Relaxed point defects in TiSi2 (P6222)

Each is one defect in a periodic cell, named by the atoms that it adds and removes. Nearby atoms may have rearranged, and its site needn't be the most stable one. Unless it was free, the lattice is the bulk crystal's, which may come from another functional.

One interstitial He atom (HeSi48Ti24), relaxed in r2SCAN with the lattice free:
73
Lattice="-4.7067 -8.1827 0.0003 -9.4396 0.0152 -0.0005 -0.0007 0.0009 -13.1298" pbc="T T T"
Si -2.35 -2.636 -13.119
He -11.666 -6.736 -12.046
Ti -8.261 -6.132 -10.951
Si -3.456 -0.723 -10.962
Si -5.85 -7.521 -10.943
Ti -3.578 -6.086 -10.936
Si -10.649 -4.678 -10.909
Si -5.949 -4.741 -10.949
Si -8.22 -3.422 -10.942
Si -3.497 -3.415 -10.935
Ti -10.596 -2.026 -10.931
Ti -5.898 -2.045 -10.944
Si -8.303 -0.662 -10.927
Si -10.242 -7.731 -10.73
Si -12.991 -7.504 -8.766
Ti -10.606 -6.132 -8.756
Ti -5.884 -6.135 -8.762
Si -8.214 -4.746 -8.757
Si -5.935 -3.438 -8.755
Si -8.264 -7.516 -8.745
Si -3.493 -4.748 -8.746
Si -10.645 -3.409 -8.747
Ti -8.257 -2.042 -8.749
Ti -3.525 -2.045 -8.741
Si -5.895 -0.742 -8.67
Si -1.118 -0.656 -8.745
Ti -11.787 -8.166 -6.557
Si -9.424 -6.856 -6.573
Si -4.705 -6.862 -6.576
Si -11.786 -5.397 -6.572
Si -7.07 -5.411 -6.572
Ti -9.427 -4.083 -6.571
Ti -4.71 -4.089 -6.569
Si -7.075 -2.771 -6.562
Si -2.344 -2.775 -6.57
Si -9.43 -1.309 -6.564
Si -4.699 -1.32 -6.551
Ti -2.354 -0.002 -6.57
Si -10.562 -7.517 -4.381
Si -5.843 -7.521 -4.388
Ti -12.961 -6.133 -4.396
Ti -8.245 -6.131 -4.381
Si -10.644 -4.743 -4.38
Si -5.932 -4.75 -4.391
Si -8.216 -3.425 -4.381
Si -3.488 -3.417 -4.402
Ti -10.614 -2.031 -4.383
Ti -5.891 -2.043 -4.384
Si -8.291 -0.652 -4.376
Si -3.571 -0.651 -4.382
Si -3.587 -4.743 -2.284
Si -12.989 -7.506 -2.187
Si -8.27 -7.523 -2.206
Ti -10.609 -6.128 -2.197
Ti -5.893 -6.138 -2.204
Si -8.212 -4.749 -2.196
Si -10.635 -3.407 -2.209
Si -5.94 -3.429 -2.198
Ti -8.25 -2.037 -2.19
Ti -3.529 -2.039 -2.211
Si -5.853 -0.66 -2.207
Si -1.122 -0.648 -2.207
Si -11.81 -5.007 -0.227
Ti -7.048 -8.172 -0.021
Si -9.371 -6.892 -0.044
Si -4.722 -6.868 -0.026
Si -7.069 -5.416 -0.011
Ti -9.436 -4.096 -0.002
Ti -4.715 -4.093 -0.008
Si -7.075 -2.79 -0.004
Si -9.433 -1.313 -0.009
Si -4.701 -1.329 -0.018
Ti -7.055 -0.064 -0.017
